Relaxed structures from a DFT study of an N vacancy near the interface of Si4O5N2 on Si(001)

They can include metastable forms and reference structures, such as a clean host or a free molecule. Learned potentials proposed many of the starting structures, and made any amorphous part.

A periodic cell (H6N21O54Si154, net moment 1 μB), relaxed in r2SCAN:
235
Lattice="11.5491 0 0 0 11.5491 0 -0.5436 -0.5228 28.8671" pbc="T T T"
O 10.889 7.343 0.029
O 0.414 11.333 0.291
O 3.317 11.319 0.337
Si 10.315 11.382 0.452
Si 2.209 3.549 0.646
Si 9.297 3.824 0.565
O 5.169 6.026 0.585
Si 4.959 11.254 0.638
Si 4.57 7.528 0.658
Si 5.212 3.284 0.81
Si 9.473 7.427 0.924
Si 2.271 7.576 1.021
Si 1.855 11.341 1.123
Si 9.563 1.76 1.781
O 5.542 8.064 1.852
Si 9.557 9.549 1.924
Si 5.491 5.234 2.028
Si 1.802 5.511 2.022
Si 5.496 1.464 2.133
Si 1.846 1.82 2.228
Si 9.402 5.518 2.199
Si 5.541 9.657 2.293
Si 1.827 9.413 2.384
Si 7.597 1.709 3.255
Si 11.353 1.844 3.394
Si 11.412 5.548 3.423
Si 7.414 5.606 3.401
Si 7.632 9.64 3.378
Si 3.665 5.553 3.5
Si 11.337 9.439 3.498
Si 3.705 1.721 3.628
Si 3.697 9.563 3.746
Si 7.514 3.646 4.721
Si 7.512 7.603 4.701
Si 7.594 -0.078 4.811
Si 11.364 7.49 4.809
Si 11.366 11.435 4.772
Si 3.71 3.682 4.914
Si 11.382 3.688 4.851
Si 3.709 7.505 4.873
Si 3.652 11.446 5.054
Si 9.418 7.526 6.137
Si 1.753 3.674 6.232
Si 5.66 3.667 6.21
Si 9.424 3.693 6.162
Si 1.746 7.528 6.186
Si 5.653 7.55 6.183
Si 1.673 11.428 6.25
Si 5.671 11.419 6.221
Si 9.485 11.436 6.19
Si 9.43 5.623 7.541
Si 1.722 9.47 7.539
Si 9.455 9.473 7.512
Si 1.735 1.773 7.614
Si 5.641 1.762 7.594
Si 9.463 1.786 7.57
Si 1.754 5.621 7.577
Si 5.662 5.62 7.551
Si 5.63 9.475 7.555
Si 3.694 1.747 8.927
Si 3.71 5.628 8.916
Si 11.365 5.628 8.927
Si 3.664 9.492 8.88
Si 7.55 9.485 8.917
Si 11.369 9.482 8.906
Si 7.549 1.755 8.95
Si 11.374 1.775 8.958
Si 7.545 5.626 8.953
Si -0.163 -0.164 10.316
Si 3.682 -0.173 10.3
Si 7.539 -0.163 10.33
Si -0.164 3.692 10.294
Si 3.699 3.675 10.268
Si 7.535 3.68 10.283
Si -0.162 7.584 10.276
Si 3.676 7.589 10.262
Si 7.545 7.578 10.289
Si 9.452 3.645 11.623
Si 1.779 3.658 11.637
Si 5.613 3.686 11.642
Si 9.478 7.605 11.638
Si 5.598 7.654 11.625
Si 1.775 -0.173 11.693
Si 5.59 -0.162 11.689
Si 9.471 -0.157 11.694
Si 1.759 7.556 11.661
Si 9.498 5.612 12.852
Si 5.555 5.692 12.872
Si 5.589 1.766 13.041
Si 1.757 5.583 12.97
Si 1.762 1.756 13.062
Si 9.459 1.763 13.064
Si 1.811 9.46 13.088
Si 5.642 9.513 13.137
Si 9.464 9.492 13.09
Si 7.542 5.773 14.064
Si -0.207 5.438 14.274
Si 3.692 5.668 14.315
Si -0.167 1.709 14.444
Si 7.51 1.742 14.412
Si 3.686 1.82 14.445
Si -0.141 9.411 14.42
Si 3.721 9.471 14.531
Si 7.588 9.602 14.554
Si 7.381 3.877 15.338
Si -0.116 7.358 15.568
Si 7.593 7.517 15.642
Si -0.171 -0.234 15.815
Si 3.744 -0.088 15.828
Si 3.623 3.809 15.768
Si -0.245 3.603 15.853
Si 3.725 7.481 15.858
Si 7.639 -0.012 16.076
Si 9.112 3.847 16.828
Si 5.638 4.458 16.808
Si 5.76 6.817 16.91
Si 9.545 7.024 16.885
Si 1.754 0.193 17.036
H 1.737 1.692 17.045
Si 1.699 6.878 16.956
Si 1.714 4.375 17.092
Si 5.591 -0.014 17.322
Si 9.698 -0.049 17.487
N 9.414 5.372 17.567
O 8.311 2.743 17.822
O 5.37 10.139 18.216
O 1.369 7.817 18.271
O 6.054 3.981 18.361
O 10.256 1.108 18.544
N 5.653 1.366 18.451
O 6.175 7.058 18.479
N 9.793 7.602 18.516
O 9.514 10.211 18.46
Si 6.899 2.619 18.637
O 1.944 3.752 18.602
Si 9.655 6.008 19.128
Si 1.839 -0.03 19.373
O 3.418 8.699 19.545
Si 9.386 8.942 19.455
Si 4.425 9.97 19.549
N 3.554 -0.079 19.619
Si 1.817 8.4 19.707
Si 4.537 1.338 19.812
Si 7.012 7.135 19.858
N 1.045 1.508 19.977
O 10.958 5.524 19.965
N 7.774 8.696 19.993
Si 10.87 1.325 20.05
Si 1.921 3.066 20.079
N 8.274 5.929 20.129
N 1.177 10.01 20.056
O 7.379 2.357 20.152
N 3.488 2.539 20.594
O 7.558 -0.279 20.791
O 1.407 7.171 20.753
O 10.356 9.037 20.806
O 5.399 9.744 20.817
O 10.602 0.001 20.93
O 10.131 2.5 20.895
H 5.984 6.997 20.887
O 1.371 4.311 21.062
Si 0.539 5.776 21.136
Si 7.004 9.774 21.056
Si -0.102 10.202 21.198
Si 7.036 1.194 21.253
N 5.359 1.155 21.367
Si 8.723 5.658 21.765
H 2.882 0.533 22.101
Si 3.871 1.615 22.094
O 8.597 4.12 22.227
Si 9.25 2.646 22.27
O 7.996 1.627 22.479
O 7.678 6.552 22.589
O 7.315 9.274 22.579
O 0.56 10.382 22.674
O 5.473 7.593 23.347
Si 7.073 7.853 23.314
Si 11.057 6.18 23.47
O 10.181 2.44 23.56
O 3.946 2.045 23.665
H 1.582 5.148 23.694
O 10.822 7.799 23.781
H 7.02 4.39 24.228
Si 1.019 10.881 24.172
N 0.854 5.469 24.321
O 9.692 5.63 24.293
O 2.526 -0.086 24.392
O 3.136 8.079 24.391
O 0.067 0.548 24.627
Si 4.627 7.535 24.713
Si 3.581 1.035 24.932
Si 10.482 1.645 24.933
N 7.762 7.74 24.874
N 7.116 4.921 25.083
Si 10.862 8.713 25.143
N 0.84 9.467 25.117
Si 8.39 6.076 25.19
O 4.605 6.009 25.31
O 9.742 9.87 25.302
O 4.919 0.274 25.433
O 9.197 0.879 25.555
Si 2.134 8.495 25.613
N 5.329 8.62 25.847
O 10.97 2.742 25.995
Si 1.333 5.544 25.977
Si 7.02 8.811 26.026
N 7.258 10.528 26.018
O 3.02 1.945 26.144
Si 5.741 5.119 26.097
Si 8.902 10.964 26.18
O 1.814 7.06 26.304
O 2.484 4.477 26.397
O 10.829 7.794 26.466
Si 5.938 -0.087 26.66
O 2.912 9.396 26.697
N 5.106 3.654 26.755
N 8.841 6.094 26.835
Si 3.407 3.289 27.005
N -0.014 5.214 26.985
Si 4.417 9.118 27.196
O 6.513 1.289 27.302
Si -0.397 3.583 27.35
Si 10.421 6.47 27.307
O 6.273 6.009 27.355
O 7.462 8.337 27.52
O 9.282 10.935 27.766
Si 6.089 2.751 27.904
Si 7.624 6.738 27.872
N 5.096 10.546 27.89
O 0.736 2.813 28.194
O 4.364 7.902 28.24
O 9.902 3.582 28.339
O 7.44 3.451 28.459
H 1.182 7.304 28.546
N 3.203 2.993 28.724

A periodic cell (H6N21O54Si154, charge +3), relaxed in r2SCAN:
235
Lattice="11.5491 0 0 0 11.5491 0 -0.5436 -0.5228 28.8671" pbc="T T T"
O 10.831 7.316 0.12
O 0.346 11.364 0.346
O 3.246 11.335 0.395
Si 9.187 3.838 0.488
Si 10.247 11.439 0.497
O 5.059 6.027 0.61
Si 4.892 11.281 0.64
Si 2.072 3.588 0.709
Si 4.511 7.55 0.669
Si 5.015 3.272 0.787
Si 9.411 7.467 0.997
Si 2.211 7.592 1.02
Si 1.785 11.368 1.161
Si 9.508 1.813 1.808
O 5.519 8.079 1.843
Si 5.402 5.217 2.027
Si 9.51 9.588 1.977
Si 1.76 5.551 2.093
Si 5.433 1.49 2.154
Si 9.37 5.506 2.183
Si 1.786 1.845 2.3
Si 5.505 9.66 2.314
Si 1.767 9.41 2.41
Si 7.548 1.729 3.262
Si 11.293 1.867 3.428
Si 7.37 5.574 3.374
Si 11.357 5.555 3.44
Si 7.588 9.652 3.408
Si 3.623 5.557 3.537
Si 11.287 9.473 3.529
Si 3.663 1.719 3.659
Si 3.644 9.56 3.752
Si 7.486 3.653 4.738
Si 7.49 7.585 4.688
Si 7.567 -0.063 4.827
Si 11.341 7.5 4.824
Si 11.339 11.451 4.809
Si 3.686 3.685 4.947
Si 11.356 3.709 4.885
Si 3.697 7.507 4.9
Si 3.635 11.43 5.08
Si 9.39 7.534 6.136
Si 9.455 -0.102 6.21
Si 1.734 3.68 6.25
Si 5.644 3.67 6.222
Si 9.4 3.701 6.174
Si 1.726 7.537 6.193
Si 5.65 7.553 6.186
Si 5.657 11.424 6.236
Si 1.65 -0.112 6.268
Si 9.435 5.63 7.541
Si 1.733 9.473 7.548
Si 9.455 9.475 7.517
Si 1.743 1.78 7.627
Si 5.639 1.767 7.601
Si 9.468 1.796 7.582
Si 1.763 5.627 7.583
Si 5.66 5.623 7.554
Si 5.643 9.476 7.559
Si 3.703 1.752 8.931
Si 7.553 1.759 8.943
Si 3.722 5.633 8.917
Si 7.553 5.633 8.945
Si 11.374 5.636 8.922
Si 3.679 9.492 8.879
Si 7.557 9.49 8.924
Si 11.373 9.484 8.908
Si -0.168 1.778 8.963
Si -0.126 -0.161 10.311
Si 3.713 -0.17 10.292
Si 7.566 -0.15 10.32
Si -0.126 3.7 10.286
Si 3.729 3.679 10.261
Si 7.56 3.682 10.265
Si -0.124 7.58 10.27
Si 3.708 7.59 10.256
Si 7.571 7.574 10.281
Si 9.483 3.644 11.597
Si 1.82 3.661 11.632
Si 5.649 3.687 11.628
Si 5.63 7.65 11.619
Si 9.509 7.604 11.622
Si 1.815 -0.172 11.689
Si 5.622 -0.152 11.677
Si 9.503 -0.146 11.674
Si 1.801 7.555 11.656
Si 9.531 5.604 12.823
Si 5.607 5.682 12.86
Si 5.638 1.775 13.031
Si 9.521 1.772 13.043
Si 1.827 5.582 12.963
Si 1.822 1.76 13.054
Si 1.876 9.456 13.073
Si 5.706 9.518 13.104
Si 9.51 9.499 13.05
Si 7.59 5.773 14.062
Si -0.158 5.423 14.223
Si 3.767 5.655 14.328
Si -0.101 1.71 14.437
Si 7.575 1.74 14.384
Si -0.095 9.428 14.37
Si 3.74 1.827 14.452
Si 3.804 9.471 14.503
Si 7.649 9.604 14.523
Si 7.437 3.864 15.319
Si -0.1 7.361 15.467
Si 7.659 7.53 15.626
Si -0.082 -0.242 15.793
Si 3.855 -0.099 15.802
Si -0.189 3.615 15.834
Si 3.713 3.803 15.819
Si 3.879 7.49 15.835
Si 7.756 -0.017 16.024
Si 9.17 3.846 16.806
Si 5.744 4.444 16.848
Si 1.777 6.991 16.764
Si 9.607 7.018 16.857
Si 1.863 0.164 16.995
Si 1.76 4.509 17.011
Si 5.902 6.799 16.977
H 1.852 1.671 17.094
Si 5.737 -0.031 17.264
Si 9.802 -0.078 17.472
N 9.427 5.375 17.54
O 8.425 2.717 17.796
O 1.438 8.014 18.02
O 5.577 10.102 18.13
N 5.802 1.318 18.423
O 6.173 3.936 18.381
O 9.626 10.184 18.446
O 10.362 1.09 18.516
O 6.439 6.966 18.518
N 9.935 7.578 18.473
Si 7.031 2.575 18.636
O 1.88 4.212 18.804
Si 9.807 5.984 19.089
Si 2.009 -0.145 19.308
O 3.63 8.624 19.316
Si 9.529 8.905 19.439
Si 4.621 9.903 19.444
N 3.722 -0.16 19.542
Si 2.039 8.342 19.475
O -0.356 5.384 19.719
Si 4.709 1.241 19.781
N 1.187 1.436 19.884
Si 7.243 7.08 19.931
Si 10.988 1.26 20.017
Si 1.21 5.329 20.012
N 7.941 8.666 20.029
N 1.394 9.887 20.027
O 7.524 2.288 20.138
Si 2.074 2.888 20.125
O 1.832 6.821 20.22
N 8.595 5.974 20.262
N 3.653 2.449 20.521
O 10.553 8.936 20.748
O 5.536 9.675 20.745
O 7.703 -0.335 20.84
O 10.806 -0.104 20.837
O 10.289 2.409 20.915
H 6.182 6.906 20.919
O 1.526 4.131 21.094
Si 7.129 9.72 21.081
Si 0.083 10.094 21.144
Si 7.185 1.147 21.266
N 5.5 1.089 21.355
Si 8.998 5.694 21.933
H 3.026 0.423 22.023
Si 4.005 1.515 22.073
O 8.771 4.116 22.198
Si 9.382 2.638 22.276
O 8.124 1.62 22.483
O 7.333 9.214 22.615
O 0.694 10.277 22.625
O 7.812 6.542 22.662
O 5.483 7.519 23.382
Si 7.089 7.798 23.369
H 1.293 5.306 23.52
O 3.95 1.988 23.624
O 10.273 2.458 23.592
Si 10.631 6.195 23.642
O 10.525 7.814 23.928
Si 1 10.807 24.148
N 0.577 5.5 24.211
O 2.488 -0.12 24.375
H 6.904 4.369 24.404
O 3.086 8.102 24.363
O -0.008 0.439 24.55
O 9.502 5.541 24.626
Si 4.575 7.564 24.717
Si 3.528 1.012 24.908
Si 10.514 1.609 24.94
N 7.673 7.747 24.98
N 0.753 9.413 25.102
N 6.94 4.948 25.231
Si 10.748 8.734 25.259
O 4.863 0.275 25.433
O 4.46 6.08 25.403
Si 8.195 6.088 25.398
O 9.669 9.914 25.426
O 9.188 0.932 25.593
Si 2.049 8.439 25.583
N 5.245 8.679 25.846
Si 1.127 5.505 25.873
O -0.419 2.641 26.01
O 2.939 1.925 26.107
Si 6.932 8.863 26.082
N 7.194 10.582 26.07
Si 5.567 5.185 26.207
O 1.689 6.99 26.211
Si 8.831 11.038 26.24
O 2.265 4.41 26.3
O 10.735 7.828 26.594
Si 5.859 -0.049 26.678
O 2.79 9.329 26.712
N 4.927 3.706 26.808
Si 3.237 3.29 26.961
N -0.186 5.198 26.953
N 8.682 6.156 27.02
Si 4.313 9.14 27.19
O 6.403 1.345 27.319
Si 11.004 3.56 27.321
Si 10.302 6.48 27.384
O 6.127 6.071 27.464
O 7.301 8.414 27.611
O 9.187 11.03 27.837
Si 5.919 2.782 27.928
N 4.979 10.583 27.89
O 9.58 3.452 28.049
Si 7.462 6.828 28.008
O 4.292 7.948 28.271
O 0.432 2.892 28.416
H 1.126 7.279 28.536
O 7.196 3.501 28.625
N 3.007 2.991 28.699

A periodic cell (H6N21O54Si154, charge +3), relaxed in r2SCAN:
235
Lattice="11.5491 0 0 0 11.5491 0 -0.5436 -0.5228 28.8671" pbc="T T T"
O 10.981 7.309 0.092
O 0.459 11.315 0.303
O 3.375 11.301 0.325
Si 10.36 11.379 0.456
Si 2.293 3.514 0.602
Si 9.391 3.816 0.557
O 5.243 5.995 0.579
Si 4.652 7.504 0.617
Si 5.024 11.235 0.585
Si 5.322 3.254 0.804
Si 9.536 7.411 0.932
Si 2.348 7.556 0.99
Si 1.912 11.32 1.101
Si 9.616 1.753 1.798
O 5.622 8.061 1.806
Si 9.589 9.537 1.932
Si 5.555 5.218 2.027
Si 1.857 5.489 2.004
Si 5.564 1.432 2.136
Si 1.89 1.809 2.222
Si 9.442 5.504 2.21
Si 5.589 9.638 2.284
Si 1.871 9.377 2.373
Si 7.649 1.69 3.262
Si 11.404 1.831 3.393
Si 11.463 5.527 3.405
Si 7.461 5.587 3.41
Si 7.668 9.632 3.384
Si 3.709 5.516 3.481
Si 11.377 9.434 3.485
Si 3.754 1.697 3.606
Si 3.732 9.536 3.73
Si 7.54 3.631 4.729
Si 7.54 7.592 4.703
Si 11.4 7.473 4.8
Si 11.401 11.418 4.78
Si 7.628 11.456 4.822
Si 3.736 3.658 4.914
Si 11.415 3.68 4.853
Si 3.739 7.473 4.867
Si 3.683 11.417 5.047
Si 9.446 7.515 6.124
Si 5.682 3.647 6.208
Si 1.78 3.657 6.231
Si 9.451 3.679 6.156
Si 1.773 7.515 6.178
Si 5.677 7.534 6.177
Si 1.702 11.415 6.248
Si 5.696 11.407 6.219
Si 9.512 11.422 6.192
Si 5.658 5.605 7.545
Si 9.439 5.611 7.529
Si 1.739 9.455 7.537
Si 5.635 9.462 7.548
Si 9.467 9.458 7.505
Si 5.642 1.75 7.596
Si 1.747 1.76 7.617
Si 9.473 1.776 7.566
Si 1.761 5.606 7.572
Si 3.699 1.735 8.932
Si 7.554 1.742 8.941
Si 3.712 5.618 8.914
Si 7.549 5.618 8.937
Si 11.365 5.619 8.917
Si 3.673 9.479 8.879
Si 7.554 9.473 8.904
Si 11.371 9.472 8.896
Si 11.374 1.761 8.951
Si -0.178 -0.173 10.305
Si 3.673 -0.185 10.3
Si 7.526 -0.175 10.316
Si -0.184 3.682 10.281
Si 3.679 3.668 10.265
Si 7.515 3.672 10.267
Si -0.178 7.574 10.261
Si 3.659 7.577 10.257
Si 7.525 7.566 10.272
Si 1.751 3.645 11.628
Si 9.428 3.637 11.615
Si 5.597 3.679 11.635
Si 1.734 7.551 11.649
Si 5.582 7.645 11.618
Si 9.455 7.603 11.624
Si 1.752 -0.182 11.68
Si 5.583 -0.174 11.687
Si 9.448 -0.169 11.685
Si 9.451 5.613 12.837
Si 1.704 5.576 12.946
Si 5.519 5.685 12.861
Si 1.723 1.744 13.049
Si 5.555 1.76 13.033
Si 9.412 1.751 13.053
Si 1.769 9.456 13.07
Si 5.616 9.5 13.132
Si 9.421 9.483 13.084
Si 7.503 5.776 14.071
Si -0.259 5.435 14.266
Si 3.637 5.656 14.281
Si -0.214 1.692 14.43
Si 7.465 1.734 14.424
Si 3.644 1.808 14.437
Si -0.184 9.413 14.413
Si 3.675 9.48 14.504
Si 7.55 9.582 14.571
Si 7.323 3.881 15.338
Si -0.141 7.36 15.559
Si 3.568 3.805 15.738
Si 7.559 7.498 15.681
Si -0.245 -0.24 15.813
Si 3.674 -0.098 15.825
Si 11.249 3.588 15.825
Si 3.661 7.485 15.793
Si 7.547 -0.03 16.091
Si 9.054 3.814 16.832
Si 5.567 4.48 16.792
Si 5.651 6.848 16.891
Si 1.669 6.876 16.941
Si 9.547 7.012 16.904
Si 1.68 0.192 17.032
H 1.675 1.693 17.031
Si 1.657 4.373 17.054
Si 5.482 -0.024 17.362
Si 9.602 -0.077 17.483
N 9.434 5.328 17.601
O 8.216 2.745 17.828
O 5.954 3.99 18.341
O 1.329 7.812 18.258
O 5.22 10.152 18.278
O 9.428 10.172 18.448
O 10.132 1.081 18.547
N 5.531 1.381 18.459
O 5.858 7.186 18.485
Si 6.789 2.628 18.632
O 1.848 3.761 18.572
N 9.688 7.573 18.577
Si 9.329 6.021 19.122
Si 1.716 -0.017 19.371
Si 9.261 8.948 19.49
Si 4.289 9.991 19.629
N 3.421 -0.051 19.673
Si 1.659 8.417 19.714
O 3.269 8.718 19.683
Si 4.4 1.382 19.818
Si 6.735 7.212 19.834
Si 10.745 1.325 20.046
N 0.913 1.524 19.952
Si 1.764 3.085 20.045
N 7.856 5.86 19.964
N 7.631 8.707 19.992
N 1.012 10.025 20.035
O 7.27 2.399 20.151
N 3.338 2.606 20.603
O 10.207 5.693 20.608
O 1.085 7.168 20.712
O 7.441 -0.234 20.816
O 10.011 2.525 20.864
O 1.031 4.362 20.926
O 10.208 9.076 20.851
O 5.295 9.774 20.881
O 10.485 0.035 20.977
H 5.801 7.096 20.952
Si 6.907 9.811 21.088
Si -0.221 10.231 21.228
Si 6.917 1.248 21.261
Si 0.315 5.815 21.296
N 5.236 1.224 21.358
Si 8.588 5.58 21.461
H 2.734 0.651 22.132
Si 3.762 1.691 22.108
O 8.608 4.192 22.215
Si 9.182 2.659 22.269
O 8.194 6.781 22.42
O 7.878 1.714 22.483
O 7.303 9.317 22.594
O 0.506 10.403 22.679
O 5.721 7.388 23.332
Si 7.286 7.845 23.271
O 10.135 2.439 23.538
O 3.943 2.086 23.68
Si -0.323 6.147 23.656
H 1.77 5.135 23.752
O 10.96 7.746 23.93
Si 1.056 10.911 24.158
H 7.201 4.303 24.271
O 9.823 5.553 24.291
O 3.301 8.034 24.325
O 2.574 -0.071 24.37
N 1.035 5.411 24.391
O 0.123 0.6 24.618
Si 4.788 7.459 24.659
N 7.948 7.721 24.84
Si 3.634 1.037 24.929
Si 10.513 1.676 24.921
N 7.245 4.919 25.071
N 0.967 9.482 25.099
Si 8.538 6.049 25.196
Si 10.996 8.732 25.243
O 4.711 5.954 25.301
O 4.983 0.271 25.412
O 9.87 9.887 25.352
Si 2.289 8.505 25.534
O 9.255 0.89 25.568
N 5.474 8.558 25.793
O 10.981 2.805 25.967
Si 1.497 5.558 26.044
Si 7.157 8.785 25.981
N 7.348 10.508 25.981
Si 5.861 5.087 26.088
O 3.098 1.939 26.163
Si 8.978 10.973 26.188
O 1.945 7.096 26.276
O 2.638 4.506 26.487
Si 6.019 -0.112 26.62
O 10.966 7.861 26.599
O 3.073 9.408 26.609
N 5.227 3.621 26.753
N 8.985 6.092 26.84
Si 3.529 3.266 27.017
N 0.118 5.239 27.014
Si 4.551 9.069 27.138
O 6.602 1.246 27.292
Si -0.302 3.601 27.336
O 6.394 5.983 27.343
Si 10.55 6.49 27.361
O 7.583 8.322 27.484
O 9.319 10.957 27.784
Si 6.206 2.713 27.888
Si 7.737 6.729 27.852
N 5.196 10.503 27.863
O 0.856 2.796 28.123
O 4.445 7.857 28.186
O 7.571 3.411 28.409
O 10.054 3.6 28.405
H 1.263 7.302 28.518
N 3.311 2.95 28.737

A periodic cell (H6N21O54Si154, charge +3), relaxed in r2SCAN:
235
Lattice="11.5491 0 0 0 11.5491 0 -0.5436 -0.5228 28.8671" pbc="T T T"
O 3.312 11.329 0.349
O 0.401 11.358 0.326
Si 10.308 11.448 0.541
Si 9.316 3.831 0.56
O 5.15 6.019 0.585
Si 4.583 7.536 0.643
Si 4.958 11.258 0.626
Si 2.218 3.511 0.685
Si 5.22 3.268 0.842
Si 9.519 7.524 0.919
Si 2.291 7.581 1.044
Si 1.854 11.349 1.137
O 5.585 8.079 1.81
Si 9.569 1.806 1.852
Si 5.508 5.244 2.027
Si 1.828 5.506 2.042
Si 9.56 9.604 1.982
Si 5.511 1.45 2.162
Si 9.475 5.571 2.153
Si 1.85 1.812 2.287
Si 5.549 9.657 2.292
Si 1.828 9.414 2.405
Si 7.601 1.723 3.288
Si 11.363 1.864 3.442
Si 7.463 5.628 3.358
Si 11.441 5.556 3.433
Si 7.625 9.657 3.405
Si 3.689 5.547 3.508
Si 11.347 9.463 3.529
Si 3.723 1.713 3.652
Si 3.703 9.558 3.75
Si 7.53 3.681 4.716
Si 7.521 7.608 4.699
Si 7.599 -0.065 4.839
Si 11.375 7.499 4.823
Si 11.371 11.447 4.812
Si 3.719 3.685 4.931
Si 11.391 3.714 4.881
Si 3.717 7.501 4.884
Si 3.662 11.431 5.076
Si 9.42 7.536 6.137
Si 9.484 -0.104 6.214
Si 1.764 3.689 6.243
Si 5.675 3.688 6.204
Si 9.426 3.709 6.169
Si 1.753 7.536 6.191
Si 5.662 7.554 6.18
Si 5.677 11.428 6.238
Si 1.681 -0.112 6.268
Si 9.427 5.636 7.543
Si 1.723 9.472 7.548
Si 9.452 9.477 7.518
Si 1.734 1.789 7.62
Si 5.641 1.785 7.591
Si 9.461 1.804 7.577
Si 1.751 5.632 7.584
Si 5.653 5.632 7.553
Si 5.63 9.479 7.556
Si 3.692 1.764 8.917
Si 7.544 1.765 8.945
Si 3.706 5.642 8.914
Si 7.539 5.639 8.947
Si 11.358 5.64 8.926
Si 3.664 9.499 8.875
Si 7.544 9.492 8.913
Si 11.362 9.49 8.905
Si 11.369 1.785 8.957
Si -0.172 -0.154 10.304
Si 3.662 -0.155 10.277
Si 7.523 -0.151 10.314
Si -0.175 3.704 10.288
Si 3.679 3.688 10.255
Si 7.518 3.693 10.27
Si -0.173 7.591 10.269
Si 3.66 7.598 10.253
Si 7.527 7.585 10.278
Si 9.435 3.649 11.611
Si 1.767 3.668 11.633
Si 5.594 3.692 11.623
Si 9.46 7.618 11.624
Si 5.582 7.666 11.612
Si 1.761 -0.16 11.68
Si 5.564 -0.153 11.657
Si 9.455 -0.149 11.67
Si 1.746 7.572 11.652
Si 9.47 5.622 12.827
Si 5.511 5.697 12.84
Si 1.745 5.599 12.949
Si 5.546 1.77 13.008
Si 9.433 1.763 13.043
Si 1.738 1.764 13.05
Si 1.798 9.474 13.071
Si 5.6 9.534 13.1
Si 9.438 9.507 13.063
Si 7.503 5.779 14.036
Si -0.225 5.448 14.245
Si 3.672 5.68 14.314
Si -0.197 1.716 14.438
Si 7.468 1.723 14.376
Si 3.659 1.82 14.44
Si -0.164 9.433 14.392
Si 3.7 9.472 14.525
Si 7.54 9.642 14.503
Si 7.284 3.859 15.263
Si -0.136 7.376 15.513
Si 7.49 7.566 15.563
Si 3.583 3.812 15.748
Si -0.196 -0.229 15.801
Si 3.716 -0.092 15.817
Si -0.28 3.623 15.821
Si 3.71 7.488 15.866
Si 7.591 -0.008 16.056
Si 9.03 3.861 16.731
Si 9.453 7.104 16.741
Si 5.597 4.46 16.799
Si 5.752 6.817 16.946
Si 1.661 6.887 16.933
Si 1.729 0.183 17.03
H 1.706 1.682 17.034
Si 1.676 4.38 17.082
Si 5.547 -0.035 17.334
N 9.231 5.444 17.358
Si 9.659 -0.034 17.469
O 8.271 2.772 17.766
O 1.352 7.846 18.232
O 5.317 10.116 18.223
O 6.018 3.969 18.338
N 5.616 1.357 18.441
N 9.724 7.646 18.382
O 9.444 10.242 18.449
O 10.212 1.12 18.524
O 6.247 7.001 18.501
Si 6.872 2.611 18.608
O 1.94 3.725 18.568
Si 9.646 6.013 18.897
Si 1.819 -0.05 19.368
O 11.085 5.427 19.372
Si 9.352 8.943 19.407
N 3.53 -0.092 19.637
O 3.374 8.668 19.605
Si 4.389 9.944 19.577
Si 1.759 8.374 19.699
Si 4.502 1.341 19.809
N 1.012 1.48 19.948
Si 7.099 7.089 19.882
Si 10.84 1.306 20.029
Si 1.862 3.043 20.046
N 7.767 8.689 20.014
N 1.148 9.995 20.046
O 7.383 2.344 20.109
N 8.446 5.934 20.091
N 3.432 2.546 20.59
O 1.229 7.108 20.682
O 10.34 9.015 20.747
Si 0.304 5.699 20.793
O 5.388 9.726 20.83
O 7.538 -0.267 20.858
O 10.572 -0.014 20.919
O 10.13 2.491 20.878
H 6.119 6.851 20.942
O 1.195 4.288 20.983
Si 6.992 9.772 21.08
Si -0.135 10.184 21.171
Si 7.022 1.229 21.255
N 5.339 1.2 21.358
Si 9.096 5.701 21.666
H 2.868 0.549 22.108
Si 3.847 1.64 22.09
O 8.806 4.223 22.248
Si 9.285 2.682 22.263
O 7.966 1.747 22.467
O 8.151 6.718 22.527
O 7.295 9.274 22.612
O 0.525 10.348 22.669
Si 7.225 7.806 23.285
O 5.642 7.388 23.369
O 10.207 2.392 23.554
O 3.927 2.056 23.672
O 10.687 7.927 23.696
H 1.119 4.95 23.754
Si 1.052 10.867 24.134
H 6.955 4.381 24.264
Si 10.927 6.446 24.331
O 2.549 -0.108 24.375
N 0.838 5.628 24.449
O 9.601 5.574 24.441
O 3.2 8.034 24.367
O 0.07 0.485 24.642
Si 4.7 7.482 24.684
Si 3.592 1.028 24.923
Si 10.52 1.623 24.931
N 7.817 7.731 24.904
N 7.041 4.907 25.123
Si 10.869 8.814 25.084
N 0.878 9.428 25.097
Si 8.273 6.057 25.292
O 4.936 0.28 25.429
O 4.565 5.999 25.374
O 9.241 0.886 25.607
Si 2.206 8.47 25.587
O 9.78 9.841 25.58
N 5.364 8.606 25.814
O -0.478 2.735 25.96
O 10.873 7.356 25.966
Si 7.043 8.821 26.021
N 7.274 10.541 26.037
Si 1.411 5.552 26.099
O 3.02 1.906 26.161
Si 5.688 5.106 26.16
Si 8.883 11.022 26.299
O 2.5 4.431 26.441
O 1.878 7.078 26.385
O 2.953 9.424 26.642
Si 5.941 -0.078 26.662
N 5.096 3.63 26.808
N 8.8 6.061 26.914
Si 3.416 3.226 27.043
N 0.033 5.163 27.088
Si 4.445 9.113 27.165
O 6.53 1.285 27.321
Si 10.4 6.365 27.313
Si -0.359 3.504 27.364
O 6.26 6.013 27.397
O 7.463 8.347 27.525
Si 6.098 2.735 27.942
Si 7.591 6.763 27.938
N 5.102 10.54 27.885
O 9.205 11.04 27.886
O 0.736 2.733 28.246
O 4.351 7.897 28.209
O 9.877 3.482 28.264
O 7.427 3.466 28.507
H 1.181 7.306 28.579
N 3.206 2.945 28.761
O 10.351 7.05 28.774
